Relaxed surfaces of Sc7Zr11B34HgBi (P3m1)

Miller indices refer to the conventional cell with roughly a = 3.2 Å, c = 68.1 Å. A slab's termination, or an adsorbate's site, needn't be the most stable one. Unless it was free, the lattice is the bulk crystal's, which may come from another functional.

A (01-13) slab (136 B, 4 Bi, 4 Hg, 28 Sc and 44 Zr atoms), relaxed in r2SCAN with the first 125 atoms held:
216
Lattice="3.1687 0 0 -1.5843 68.6181 0 0 0 29.7554" pbc="T T F"
B 0 47.315 11.733
Sc 0 31.267 11.83
B 0 61.621 11.847
B 0 15.259 11.922
B 1.584 22.39 11.981
Zr 1.584 52.687 12.005
Zr 1.584 6.325 12.08
B 1.584 36.651 12.101
B 0 43.778 12.161
B 0 11.727 12.348
Zr 0 27.753 12.255
B 0 58.077 12.275
B 1.584 18.857 12.408
Sc 1.584 49.165 12.431
Sc 1.584 2.897 12.494
B 1.584 33.121 12.527
B 0 40.289 12.582
Sc 0 24.245 12.678
B 0 54.554 12.701
B 0 8.204 12.774
B 1.584 15.369 12.83
B 1.584 61.739 12.754
B 1.584 29.633 12.949
Zr 1.584 45.656 12.855
B 0 36.76 13.009
Zr 0 20.737 13.102
B 0 51.023 13.128
B 0 4.663 13.202
B 1.584 58.187 13.183
B 1.584 11.836 13.257
Sc 1.584 42.146 13.279
B 1.584 26.099 13.376
B 0 33.231 13.435
Sc 0 17.223 13.527
B 0 47.535 13.549
Sc 0 63.487 13.464
B 1.584 54.663 13.609
Bi 0 0.445 13.712
B 1.584 8.312 13.683
Zr 1.584 38.623 13.705
B 1.584 22.61 13.797
B 0 29.743 13.857
Zr 0 60.064 13.878
Zr 0 13.703 13.952
B 0 43.997 13.977
B 1.584 51.132 14.036
B 1.584 4.758 14.112
Zr 1.584 35.117 14.129
Hg 1.584 65.998 14.082
B 1.584 19.076 14.224
B 0 26.209 14.284
Zr 0 56.531 14.305
Zr 0 10.188 14.377
B 0 40.508 14.399
B 1.584 47.644 14.458
B 1.584 15.589 14.646
Sc 1.584 31.596 14.554
B 1.584 61.95 14.572
B 0 22.719 14.706
Zr 0 53.016 14.73
Zr 0 6.654 14.804
B 0 36.98 14.825
B 1.584 44.107 14.885
Zr 1.584 28.082 14.979
B 1.584 58.406 15
B 1.584 12.056 15.073
B 0 19.186 15.133
Sc 0 3.227 15.218
Sc 0 49.494 15.155
B 0 33.45 15.252
B 1.584 40.618 15.307
Sc 1.584 24.574 15.403
B 1.584 54.883 15.426
B 1.584 8.533 15.499
B 0 62.068 15.479
B 0 15.698 15.554
Zr 0 45.985 15.579
B 0 29.962 15.673
B 1.584 37.09 15.733
Zr 1.584 21.066 15.827
B 1.584 4.992 15.927
B 1.584 51.352 15.852
B 0 58.517 15.908
B 0 12.165 15.981
Sc 0 42.475 16.004
B 0 26.428 16.1
B 1.584 33.56 16.16
Sc 1.584 63.816 16.189
Sc 1.584 17.553 16.251
B 1.584 47.864 16.274
B 0 54.993 16.334
Bi 1.584 0.775 16.436
B 0 8.641 16.407
Zr 0 38.952 16.429
B 0 22.939 16.522
B 1.584 30.072 16.581
Zr 1.584 60.393 16.602
Zr 1.584 14.032 16.677
B 1.584 44.326 16.701
B 0 5.087 16.836
B 0 51.461 16.76
Hg 0 66.327 16.807
B 0 19.405 16.949
Zr 0 35.446 16.853
B 1.584 26.538 17.008
Zr 1.584 56.86 17.029
Zr 1.584 10.517 17.102
B 1.584 40.838 17.123
B 0 47.974 17.182
Sc 0 31.925 17.279
B 0 62.279 17.296
B 0 15.918 17.37
B 1.584 23.049 17.43
Zr 1.584 6.983 17.529
B 1.584 37.309 17.549
Zr 1.584 53.346 17.454
B 0 44.436 17.609
Zr 0 28.411 17.703
B 0 58.735 17.724
B 0 12.386 17.797
Sc 1.584 3.556 17.943
B 1.584 19.515 17.857
Sc 1.584 49.824 17.88
B 1.584 33.779 17.976
B 0 40.947 18.031
B 1.584 29.028 7.893
B 0 29.086 8.357
B 0 46.937 8.492
B 1.584 22.006 8.739
Zr 1.584 34.487 8.776
Zr 0 55.926 8.936
B 1.584 46.99 8.958
Sc 1.584 31.018 9.149
B 0 22.059 9.205
B 0 39.951 9.322
Zr 0 52.398 9.366
B 0 36.136 9.471
B 1.584 15.049 9.552
Zr 1.584 27.395 9.592
B 1.584 57.617 9.645
Sc 0 48.923 9.748
B 1.584 39.99 9.795
B 1.584 11.443 9.933
B 0 32.844 9.856
B 0 15.111 10.039
Sc 1.584 23.984 10.006
B 1.584 54.234 9.988
B 0 29.326 10.234
Zr 0 45.302 10.185
B 1.584 36.365 10.251
B 1.584 7.917 10.364
Zr 1.584 20.375 10.434
B 1.584 50.752 10.432
B 0 57.863 10.402
B 0 11.507 10.451
Sc 0 41.903 10.611
B 0 25.781 10.713
B 1.584 32.938 10.725
B 1.584 4.379 10.801
B 1.584 47.225 10.834
B 0 7.985 10.887
Sc 1.584 16.991 10.853
B 0 54.35 10.873
Zr 0 38.227 10.951
B 0 22.296 11.082
B 1.584 29.411 11.131
Zr 1.584 13.395 11.227
Zr 1.584 59.78 11.155
B 0 4.418 11.312
B 1.584 43.682 11.305
B 0 50.84 11.313
Zr 0 34.77 11.469
B 0 18.759 11.554
B 1.584 25.879 11.587
Zr 1.584 56.18 11.623
Zr 1.584 9.864 11.665
B 1.584 40.192 11.679
Sc 0 24.838 18.088
B 0 8.872 18.227
B 0 55.24 18.238
B 1.584 62.393 18.205
B 1.584 15.972 18.25
Zr 1.584 46.355 18.255
B 0 37.549 18.369
Zr 0 21.424 18.502
B 0 33.842 18.519
B 1.584 58.982 18.539
B 0 5.354 18.669
B 1.584 12.483 18.696
Sc 1.584 42.736 18.701
B 0 51.664 18.659
B 1.584 55.281 18.758
Sc 0 17.812 18.938
B 1.584 26.743 18.902
Sc 0 64.19 18.893
B 1.584 8.984 19.113
Zr 1.584 39.212 19.065
B 1.584 51.748 19.157
Zr 0 14.34 19.314
Zr 0 60.671 19.315
B 0 26.783 19.379
B 1.584 5.456 19.545
B 0 44.669 19.489
Bi 0 1.171 19.554
B 1.584 19.737 19.731
Hg 1.584 66.638 19.713
Zr 0 10.845 19.757
B 1.584 44.724 19.954
B 1.584 62.617 20.003
Zr 0 7.35 20.171
B 0 19.791 20.198
Sc 0 4.051 20.802
B 0 62.834 20.775
Sc 1.584 64.138 21.826
Bi 1.584 2.024 22.582
Hg 0 66.659 22.613

A (01-12) slab (136 B, 4 Bi, 4 Hg, 28 Sc and 44 Zr atoms), relaxed in r2SCAN with the first 130 atoms held:
216
Lattice="3.1687 0 0 0 68.3432 0 0 0 29.945" pbc="T T F"
Sc 1.584 16.852 11.74
B 1.584 39.937 11.715
B 0 4.373 11.828
B 1.584 61.281 11.831
B 0 25.727 11.943
Sc 0 48.812 11.918
Zr 1.584 13.318 12.025
B 1.584 36.394 12.001
B 1.584 57.723 12.118
B 0 22.223 12.225
Zr 0 45.289 12.202
Zr 1.584 9.788 12.309
B 1.584 32.85 12.286
B 1.584 54.185 12.403
B 0 18.675 12.511
Sc 0 41.765 12.486
Zr 1.584 6.24 12.595
B 1.584 29.348 12.569
B 1.584 50.64 12.688
B 0 61.363 12.742
B 0 15.174 12.793
Zr 0 38.227 12.771
Sc 1.584 2.799 12.872
B 1.584 25.8 12.854
B 1.584 47.138 12.971
B 0 57.797 13.03
B 0 11.627 13.079
B 1.584 22.297 13.137
Zr 0 34.707 13.054
Sc 0 31.172 13.339
B 1.584 43.586 13.257
B 0 54.259 13.315
B 0 8.09 13.363
B 1.584 18.749 13.422
B 1.584 40.084 13.539
Sc 1.584 63.081 13.522
B 0 4.535 13.65
Zr 0 27.644 13.624
B 0 50.714 13.6
B 1.584 15.247 13.705
B 1.584 36.541 13.824
Zr 1.584 59.644 13.798
Sc 0 24.122 13.907
B 0 47.212 13.882
Bi 0 0.3 13.991
B 1.584 11.7 13.99
B 1.584 32.997 14.11
Zr 1.584 56.097 14.084
Zr 0 20.6 14.191
B 0 43.66 14.169
Hg 0 65.565 14.239
B 1.584 8.161 14.275
B 1.584 29.495 14.392
Zr 1.584 52.569 14.368
Sc 0 17.072 14.475
B 0 40.157 14.451
B 1.584 4.594 14.563
B 0 61.501 14.567
B 1.584 25.947 14.678
B 0 36.614 14.736
Sc 1.584 49.032 14.653
Zr 0 13.538 14.76
Zr 1.584 45.509 14.937
B 0 57.943 14.853
Zr 0 10.009 15.044
B 1.584 22.444 14.96
B 0 33.071 15.022
B 0 54.406 15.138
B 1.584 18.896 15.246
Sc 1.584 41.985 15.221
Zr 0 6.46 15.33
B 0 29.568 15.304
B 0 50.861 15.424
B 1.584 15.394 15.528
Zr 1.584 38.447 15.506
B 1.584 61.583 15.478
Sc 0 3.019 15.607
B 0 26.02 15.59
B 0 47.359 15.706
B 1.584 11.848 15.814
Zr 1.584 34.928 15.79
B 1.584 58.017 15.765
B 0 22.517 15.872
B 0 43.807 15.992
B 1.584 54.479 16.05
B 1.584 8.311 16.099
Sc 1.584 31.392 16.075
B 0 18.969 16.158
B 0 40.304 16.274
B 1.584 50.934 16.336
Sc 0 63.301 16.257
B 1.584 4.755 16.385
B 0 15.467 16.44
Zr 1.584 27.864 16.359
Zr 0 59.865 16.534
Sc 1.584 24.342 16.643
B 0 36.761 16.56
B 1.584 47.432 16.618
Bi 1.584 0.521 16.726
B 0 11.92 16.726
B 0 33.218 16.845
Zr 0 56.318 16.819
Zr 1.584 20.82 16.926
B 1.584 43.88 16.904
B 0 8.382 17.011
Hg 1.584 65.786 16.974
B 0 29.715 17.127
Zr 0 52.789 17.104
Sc 1.584 17.293 17.211
B 1.584 40.377 17.186
B 0 4.814 17.298
B 1.584 61.721 17.302
B 0 26.167 17.413
Sc 0 49.253 17.389
Zr 1.584 13.758 17.495
B 1.584 36.835 17.471
B 1.584 58.164 17.588
B 0 22.664 17.695
Zr 0 45.73 17.673
Zr 1.584 10.229 17.78
B 1.584 33.291 17.757
B 1.584 54.626 17.873
B 0 19.116 17.981
B 1.584 29.789 18.039
Sc 0 42.205 17.956
Zr 1.584 6.681 18.065
Zr 0 38.668 18.241
B 1.584 51.081 18.159
B 0 61.803 18.213
B 0 15.615 18.263
B 1.584 46.74 7.902
B 0 46.776 8.367
B 1.584 39.684 8.463
Zr 1.584 55.714 8.694
B 0 39.712 8.935
Zr 1.584 52.171 8.989
Sc 1.584 48.684 9.231
B 1.584 29.093 9.308
Zr 1.584 45.034 9.531
B 0 57.374 9.471
B 0 53.983 9.678
B 0 29.129 9.778
Sc 1.584 41.611 9.804
B 1.584 22.031 9.872
B 0 50.49 9.992
Zr 1.584 37.965 10.076
B 0 46.939 10.244
B 1.584 57.588 10.237
B 0 22.064 10.341
B 1.584 14.98 10.384
Zr 1.584 34.483 10.417
B 1.584 11.435 10.645
Sc 1.584 31.017 10.647
B 0 43.372 10.584
B 1.584 54.065 10.566
B 0 39.87 10.81
B 1.584 7.891 10.938
B 0 15.044 10.887
Zr 1.584 27.396 10.938
B 1.584 50.543 10.873
B 0 36.287 11.115
B 1.584 46.994 11.144
Zr 0 59.471 11.066
B 0 11.471 11.17
Sc 1.584 23.957 11.213
B 1.584 4.35 11.272
B 0 32.819 11.41
Zr 0 55.858 11.39
B 0 7.943 11.464
Zr 1.584 20.331 11.502
B 1.584 43.439 11.462
Zr 0 52.38 11.643
B 0 29.29 11.666
B 1.584 26.225 18.316
Sc 1.584 3.245 18.415
B 0 54.662 18.448
B 0 58.377 18.413
Zr 0 35.154 18.537
B 0 12.069 18.559
B 1.584 22.726 18.557
B 0 51.131 18.709
B 0 8.543 18.837
Sc 0 31.525 18.76
B 1.584 44.046 18.819
B 1.584 19.17 18.884
Zr 0 28.119 19.044
Sc 1.584 63.568 18.977
B 1.584 15.632 19.144
B 0 5.02 19.154
Sc 0 24.499 19.331
B 0 44.084 19.308
Zr 1.584 60.032 19.255
B 1.584 37.026 19.388
B 1.584 12.13 19.456
Zr 0 21.069 19.609
B 1.584 33.374 19.645
B 1.584 8.621 19.726
Bi 0 0.798 19.883
Sc 0 17.443 19.906
B 0 37.043 19.904
Hg 0 65.981 19.897
B 1.584 5.097 20.037
B 0 61.95 20.018
Zr 0 13.963 20.144
B 0 33.42 20.134
B 1.584 26.387 20.203
Zr 0 10.45 20.448
Zr 0 6.961 20.727
B 0 26.423 20.672
B 1.584 19.336 20.77
B 1.584 62.13 20.797
Sc 0 3.653 21.249
B 0 19.374 21.239
Sc 0 63.378 21.91
Hg 1.584 65.847 22.805
Bi 1.584 1.562 22.942
